Relaxed crystal structures

AlSi (I4/mmm), relaxed in r2SCAN:
{"group": "I4/mmm", "cell": {"a": 2.726, "c": 16.731}, "sites": [["Al", "4e", 0, 0, 0.1899], ["Si", "4e", 0, 0, 0.4263]]}

Al (Fd-3m), relaxed in r2SCAN:
{"group": "Fd-3m", "origin": 2, "cell": {"a": 6.028}, "sites": [["Al", "8a", 0.125, 0.125, 0.125]]}

AlSi (R-3m), relaxed in r2SCAN:
{"group": "R-3m", "cell": {"a": 4.139, "c": 17.14}, "sites": [["Al", "6c", 0, 0, 0.2258], ["Si", "6c", 0, 0, 0.0696]]}

AlSi (Pmma), relaxed in r2SCAN:
{"group": "Pmma", "cell": {"a": 3.918, "b": 3.886, "c": 38.201}, "sites": [["Si", "2e", 0.25, 0, 0.0176], ["Si", "2f", 0.25, 0.5, 0.053], ["Si", "2f", 0.75, 0.5, 0.0881], ["Si", "2e", 0.75, 0, 0.1235], ["Si", "2e", 0.25, 0, 0.1586], ["Si", "2f", 0.25, 0.5, 0.194], ["Si", "2f", 0.75, 0.5, 0.2291], ["Si", "2e", 0.75, 0, 0.2666], ["Al", "2e", 0.25, 0, 0.3099], ["Al", "2f", 0.75, 0.5, 0.3154], ["Al", "2e", 0.75, 0, 0.3676], ["Al", "2f", 0.25, 0.5, 0.3654], ["Al", "2e", 0.25, 0, 0.4195], ["Al", "2f", 0.75, 0.5, 0.4202], ["Al", "2e", 0.75, 0, 0.4736], ["Al", "2f", 0.25, 0.5, 0.473]]}

AlSi (P2/c), relaxed in r2SCAN:
{"group": "P2/c", "cell": {"a": 3.903, "b": 38.587, "c": 3.91, "beta": 90.36}, "sites": [["Si", "2e", 0, 0.0174, 0.25], ["Si", "2f", 0.5, 0.0523, 0.25], ["Si", "2f", 0.5, 0.0872, 0.75], ["Si", "2e", 0, 0.1221, 0.75], ["Si", "2e", 0, 0.157, 0.25], ["Si", "2f", 0.5, 0.1919, 0.25], ["Si", "2f", 0.5, 0.2271, 0.75], ["Si", "2e", 0, 0.2618, 0.75], ["Al", "4g", 0.2526, 0.3157, 0.0078], ["Al", "4g", 0.7526, 0.3678, -0.0026], ["Al", "4g", 0.2496, 0.4206, 0], ["Al", "4g", 0.7504, 0.4736, 0.0001]]}

AlSi (P2/m), relaxed in r2SCAN:
{"group": "P2/m", "cell": {"a": 5.505, "b": 3.846, "c": 27.716, "beta": 90.48}, "sites": [["Si", "2m", 0.1267, 0, 0.0348], ["Si", "2n", 0.3761, 0.5, 0.0344], ["Si", "2n", 0.63, 0.5, 0.1031], ["Si", "2m", 0.8789, 0, 0.1044], ["Si", "2m", 0.1327, 0, 0.1742], ["Si", "2n", 0.3828, 0.5, 0.1719], ["Si", "2n", 0.6303, 0.5, 0.2417], ["Si", "2m", 0.892, 0, 0.2463], ["Al", "2n", 0.2541, 0.5, 0.2913], ["Al", "2m", -0.0028, 0, 0.3383], ["Al", "2m", 0.5083, 0, 0.3429], ["Al", "2n", 0.2478, 0.5, 0.3925], ["Al", "2n", 0.7531, 0.5, 0.3937], ["Al", "2m", 0.0016, 0, 0.4475], ["Al", "2m", 0.4997, 0, 0.4463], ["Al", "2n", 0.2528, 0.5, 0.5]]}

Al7Si8 (P2/m), no spin, relaxed in r2SCAN:
{"group": "P2/m", "cell": {"a": 5.566, "b": 3.831, "c": 26.363, "beta": 90.53}, "sites": [["Si", "2m", 0.1268, 0, 0.0364], ["Si", "2n", 0.3763, 0.5, 0.0362], ["Si", "2n", 0.6307, 0.5, 0.1083], ["Si", "2m", 0.8796, 0, 0.1093], ["Si", "2m", 0.1336, 0, 0.182], ["Si", "2n", 0.3785, 0.5, 0.1797], ["Si", "2n", 0.6383, 0.5, 0.2506], ["Si", "2m", 0.8999, 0, 0.2565], ["Al", "2n", 0.4724, 0.5, 0.3371], ["Al", "2n", 0.985, 0.5, 0.3294], ["Al", "2m", 0.2392, 0, 0.3898], ["Al", "2m", 0.7424, 0, 0.39], ["Al", "2n", 0.4953, 0.5, 0.4456], ["Al", "2n", 0.9959, 0.5, 0.4459], ["Al", "2m", 0.2518, 0, 0.5001]]}

AlSi (Pmma), relaxed in r2SCAN:
{"group": "Pmma", "cell": {"a": 3.919, "b": 3.896, "c": 94.849}, "sites": [["Si", "2e", 0.25, 0, 0.0071], ["Si", "2f", 0.25, 0.5, 0.0213], ["Si", "2f", 0.75, 0.5, 0.0355], ["Si", "2e", 0.75, 0, 0.0497], ["Si", "2e", 0.25, 0, 0.0638], ["Si", "2f", 0.25, 0.5, 0.0781], ["Si", "2f", 0.75, 0.5, 0.0922], ["Si", "2e", 0.75, 0, 0.1064], ["Si", "2e", 0.25, 0, 0.1206], ["Si", "2f", 0.25, 0.5, 0.1348], ["Si", "2f", 0.75, 0.5, 0.149], ["Si", "2e", 0.75, 0, 0.1632], ["Si", "2e", 0.25, 0, 0.1774], ["Si", "2f", 0.25, 0.5, 0.1916], ["Si", "2f", 0.75, 0.5, 0.2057], ["Si", "2e", 0.75, 0, 0.22], ["Si", "2e", 0.25, 0, 0.2341], ["Si", "2f", 0.25, 0.5, 0.2483], ["Si", "2f", 0.75, 0.5, 0.2625], ["Si", "2e", 0.75, 0, 0.2775], ["Al", "2e", 0.25, 0, 0.295], ["Al", "2f", 0.75, 0.5, 0.2971], ["Al", "2e", 0.75, 0, 0.3181], ["Al", "2f", 0.25, 0.5, 0.3173], ["Al", "2e", 0.25, 0, 0.339], ["Al", "2f", 0.75, 0.5, 0.3392], ["Al", "2e", 0.75, 0, 0.3606], ["Al", "2f", 0.25, 0.5, 0.3605], ["Al", "2e", 0.25, 0, 0.382], ["Al", "2f", 0.75, 0.5, 0.3821], ["Al", "2e", 0.75, 0, 0.4035], ["Al", "2f", 0.25, 0.5, 0.4034], ["Al", "2e", 0.25, 0, 0.4249], ["Al", "2f", 0.75, 0.5, 0.425], ["Al", "2e", 0.75, 0, 0.4464], ["Al", "2f", 0.25, 0.5, 0.4464], ["Al", "2e", 0.25, 0, 0.4678], ["Al", "2f", 0.75, 0.5, 0.4679], ["Al", "2e", 0.75, 0, 0.4893], ["Al", "2f", 0.25, 0.5, 0.4893]]}

AlSi (P21/m), relaxed in r2SCAN:
{"group": "P2_1/m", "cell": {"a": 6.536, "b": 3.877, "c": 24.091, "beta": 96.68}, "sites": [["Si", "2e", 0.2751, 0.25, 0.0466], ["Si", "2e", 0.7674, 0.75, 0.0519], ["Si", "2e", 0.6195, 0.25, 0.0861], ["Si", "2e", 0.1227, 0.75, 0.0784], ["Si", "2e", 0.6587, 0.25, 0.1857], ["Si", "2e", 0.1659, 0.75, 0.1761], ["Si", "2e", 1.016, 0.25, 0.2086], ["Si", "2e", 0.5064, 0.75, 0.219], ["Al", "2e", 0.1405, 0.25, 0.3078], ["Al", "2e", 0.4797, 0.75, 0.3232], ["Al", "2e", 0.79, 0.25, 0.3572], ["Al", "2e", 0.0964, 0.75, 0.3818], ["Al", "2e", 0.4117, 0.25, 0.404], ["Al", "2e", 0.7171, 0.75, 0.4335], ["Al", "2e", 0.0315, 0.25, 0.4616], ["Al", "2e", 0.3442, 0.75, 0.4848]]}

AlSi (P-3), relaxed in r2SCAN:
{"group": "P-3", "cell": {"a": 7.595, "c": 29.548}, "sites": [["Si", "2d", "1/3", "2/3", 0.0147], ["Si", "6g", 0.8312, 0.6655, 0.0133], ["Si", "2d", "1/3", "2/3", 0.0946], ["Si", "6g", 0.8301, 0.6653, 0.093], ["Si", "2c", 0, 0, 0.119], ["Si", "6g", 0.5038, 0.0015, 0.121], ["Si", "2c", 0, 0, 0.1983], ["Si", "6g", 0.506, 0.0014, 0.2013], ["Si", "2d", "2/3", "1/3", 0.2328], ["Si", "6g", 0.1591, 0.3306, 0.228], ["Al", "6g", 0.753, 0.81, 0.3088], ["Al", "6g", 0.8985, 0.5281, 0.3082], ["Al", "2c", 0, 0, 0.3848], ["Al", "6g", 0.4308, 0.1416, 0.3846], ["Al", "6g", 0.5662, 0.8543, 0.3832], ["Al", "2d", "2/3", "1/3", 0.4609], ["Al", "6g", 0.0956, 0.4747, 0.4615], ["Al", "6g", 0.2376, 0.1914, 0.4613]]}

Al7Si4 (P-3), no spin, relaxed in r2SCAN:
{"group": "P-3", "cell": {"a": 7.535, "c": 23.55}, "sites": [["Si", "2d", "1/3", "2/3", 0.0123], ["Si", "6g", 0.8402, 0.6706, 0.0188], ["Si", "2d", "1/3", "2/3", 0.1118], ["Si", "6g", 0.8417, 0.6697, 0.1195], ["Si", "2c", 0, 0, 0.1605], ["Si", "6g", 0.4894, -0.0066, 0.1524], ["Al", "2d", "2/3", "1/3", 0.2587], ["Al", "6g", 0.0936, 0.4763, 0.2548], ["Al", "6g", 0.2348, 0.1885, 0.2562], ["Al", "2c", 0, 0, 0.3529], ["Al", "6g", 0.4287, 0.1418, 0.3547], ["Al", "6g", 0.57, 0.8578, 0.3537], ["Al", "2d", "1/3", "2/3", 0.4516], ["Al", "6g", 0.7628, 0.8111, 0.4508], ["Al", "6g", 0.9059, 0.5239, 0.4511]]}

AlSi (Cmmm), relaxed in r2SCAN:
{"group": "Cmmm", "cell": {"a": 3.905, "b": 74.696, "c": 3.888}, "sites": [["Al", "2b", 0.5, 0, 0], ["Al", "2d", 0, 0, 0.5], ["Al", "4i", 0, 0.0273, 0], ["Al", "4j", 0.5, 0.0272, 0.5], ["Al", "4i", 0.5, 0.0548, 0], ["Al", "4j", 0, 0.0543, 0.5], ["Al", "4i", 0, 0.0823, 0], ["Al", "4j", 0.5, 0.0811, 0.5], ["Al", "4j", 0, 0.1077, 0.5], ["Si", "4i", 0.5, 0.1104, 0], ["Si", "4j", 0.5, 0.1319, 0.5], ["Si", "4j", 0, 0.1508, 0.5], ["Si", "4i", 0, 0.1688, 0], ["Si", "4i", 0.5, 0.1868, 0], ["Si", "4j", 0.5, 0.2049, 0.5], ["Si", "4j", 0, 0.2229, 0.5], ["Si", "4i", 0, 0.241, 0]]}

AlSi (P21/m), no spin, relaxed in r2SCAN:
{"group": "P2_1/m", "cell": {"a": 6.562, "b": 3.886, "c": 57.838, "beta": 91.59}, "sites": [["Si", "2e", 0.2547, 0.25, 0.0205], ["Si", "2e", 0.7554, 0.75, 0.0202], ["Si", "2e", 0.5948, 0.25, 0.0339], ["Si", "2e", 0.0938, 0.75, 0.0342], ["Si", "2e", 0.6051, 0.25, 0.0746], ["Si", "2e", 0.1038, 0.75, 0.075], ["Si", "2e", 0.9431, 0.25, 0.0888], ["Si", "2e", 0.4443, 0.75, 0.0882], ["Si", "2e", 0.9528, 0.25, 0.1296], ["Si", "2e", 0.4547, 0.75, 0.1289], ["Si", "2e", 0.2948, 0.25, 0.1424], ["Si", "2e", 0.7912, 0.75, 0.1434], ["Si", "2e", 0.3057, 0.25, 0.183], ["Si", "2e", 0.8001, 0.75, 0.1843], ["Si", "2e", 0.6398, 0.25, 0.1985], ["Si", "2e", 0.144, 0.75, 0.1961], ["Si", "2e", 0.6463, 0.25, 0.2398], ["Si", "2e", 0.1559, 0.75, 0.2365], ["Si", "2e", 0.995, 0.25, 0.2496], ["Si", "2e", 0.4838, 0.75, 0.2538], ["Al", "2e", 0.0845, 0.25, 0.2907], ["Al", "2e", 0.4145, 0.75, 0.2968], ["Al", "2e", 0.7159, 0.25, 0.3103], ["Al", "2e", 0.0089, 0.75, 0.3211], ["Al", "2e", 0.3203, 0.25, 0.33], ["Al", "2e", 0.6151, 0.75, 0.3415], ["Al", "2e", 0.9136, 0.25, 0.3537], ["Al", "2e", 0.2208, 0.75, 0.3631], ["Al", "2e", 0.5215, 0.25, 0.3746], ["Al", "2e", 0.8238, 0.75, 0.3856], ["Al", "2e", 0.1298, 0.25, 0.3961], ["Al", "2e", 0.4315, 0.75, 0.4073], ["Al", "2e", 0.7334, 0.25, 0.4185], ["Al", "2e", 0.037, 0.75, 0.429], ["Al", "2e", 0.3376, 0.25, 0.4401], ["Al", "2e", 0.6394, 0.75, 0.4509], ["Al", "2e", 0.9432, 0.25, 0.4616], ["Al", "2e", 0.2438, 0.75, 0.4727], ["Al", "2e", 0.546, 0.25, 0.4837], ["Al", "2e", 0.8493, 0.75, 0.4944]]}

AlSi (Pmma), relaxed in r2SCAN:
{"group": "Pmma", "cell": {"a": 3.92, "b": 3.891, "c": 47.59}, "sites": [["Al", "2e", 0.25, 0, 0.0213], ["Al", "2e", 0.25, 0, 0.1067], ["Al", "2e", 0.25, 0, 0.1905], ["Al", "2e", 0.25, 0, 0.8496], ["Al", "2e", 0.25, 0, 0.9356], ["Al", "2f", 0.25, 0.5, 0.064], ["Al", "2f", 0.25, 0.5, 0.1488], ["Al", "2f", 0.25, 0.5, 0.8051], ["Al", "2f", 0.25, 0.5, 0.893], ["Al", "2f", 0.25, 0.5, 0.9785], ["Si", "2e", 0.25, 0, 0.2597], ["Si", "2e", 0.25, 0, 0.3727], ["Si", "2e", 0.25, 0, 0.4859], ["Si", "2e", 0.25, 0, 0.5991], ["Si", "2e", 0.25, 0, 0.7122], ["Si", "2f", 0.25, 0.5, 0.2296], ["Si", "2f", 0.25, 0.5, 0.3443], ["Si", "2f", 0.25, 0.5, 0.4575], ["Si", "2f", 0.25, 0.5, 0.5707], ["Si", "2f", 0.25, 0.5, 0.6838]]}
